Relaxed structures: Hg0.625Zn0.375Se/CdS0.5625Se0.4375 on GaSb(001)

Each layer is strained to the substrate's lattice, and an alloy is one quasirandom cell.

A superlattice of the two layers (Cd24Hg17S15Se33Zn7), relaxed in r2SCAN:
96
Lattice="8.6394 0 0 0 8.6394 0 0 0 34.561" pbc="T T T"
Hg 0.014 0.001 0.61
Zn 4.288 4.239 0.636
Hg 4.29 0.046 0.68
Hg 0.067 4.317 0.695
Se 6.354 4.302 1.991
Se 2.313 4.301 2.105
Se 2.133 0.011 2.221
Se 6.492 0.01 2.159
Hg 6.441 2.225 3.626
Hg 6.421 6.411 3.587
Hg 2.229 6.439 3.709
Hg 2.208 2.197 3.751
Se 8.602 6.346 5.129
Se 8.601 2.291 5.175
Se 4.368 2.152 5.298
Se 4.368 6.477 5.285
Zn 4.358 4.319 6.53
Zn 8.556 4.336 6.526
Zn 4.356 8.628 6.543
Hg 8.506 8.621 6.537
Se 2.146 4.323 7.655
Se 2.259 8.636 7.79
Se 6.458 4.323 7.886
Se 6.304 8.637 8.047
Zn 6.429 2.214 9.246
Zn 6.429 6.427 9.248
Hg 2.241 2.209 9.251
Hg 2.235 6.43 9.259
Se 8.519 2.158 10.533
Se 8.516 6.481 10.539
Se 4.46 2.303 10.724
Se 4.459 6.346 10.723
Hg 4.377 0.004 12.111
Hg 8.565 0.003 12.084
Zn 4.389 4.33 12.132
Hg 8.56 4.316 12.087
Se 2.273 4.322 13.411
Se 6.359 4.323 13.594
Se 2.146 8.634 13.56
Se 6.485 8.634 13.717
Hg 2.205 2.214 15.033
Hg 2.19 6.419 15.046
Hg 6.451 2.197 15.202
Hg 6.471 6.438 15.219
Se 0.052 2.207 16.624
Se 4.275 2.181 16.713
Se 0.056 6.436 16.659
Se 4.277 6.451 16.711
Cd 0.072 0.018 18.092
Cd 0.007 4.301 18.225
Cd 4.259 8.633 18.186
Cd 4.324 4.318 18.268
S 2.138 0.012 19.592
Se 6.511 0.01 19.577
S 2.15 4.308 19.61
S 6.5 4.306 19.612
Cd 2.113 6.484 20.94
Cd 2.16 2.155 20.983
Cd 6.54 6.432 21.026
Cd 6.489 2.202 21.069
S 0.034 2.17 22.395
S 4.296 2.169 22.389
S 0.036 6.472 22.41
Se 4.297 6.473 22.427
Cd 0.064 0.007 23.757
Cd 4.265 0.076 23.842
Cd 0.07 4.315 23.779
Cd 4.261 4.246 23.864
S 2.137 0.025 25.245
Se 6.51 0.025 25.238
S 2.137 4.298 25.262
Se 6.512 4.297 25.255
Cd 2.151 6.483 26.59
Cd 2.088 2.158 26.663
Cd 6.501 6.489 26.73
Cd 6.56 2.152 26.8
Se 4.286 2.167 28.147
S 0.046 2.156 28.19
Se 0.049 6.493 28.199
Se 4.284 6.476 28.157
Cd 0.025 4.259 29.627
Cd 4.253 0.005 29.653
Cd 0.076 0.071 29.658
Cd 4.311 4.317 29.681
S 2.151 4.301 31.035
S 6.501 4.299 31.001
S 2.168 0.03 31.111
Se 6.479 0.029 31.084
Cd 6.519 6.397 32.445
Cd 2.126 6.46 32.398
Cd 2.182 2.196 32.474
Cd 6.457 2.255 32.521
S 0.015 2.178 33.812
S 0.018 6.461 33.814
S 4.303 2.294 33.905
Se 4.305 6.345 33.899
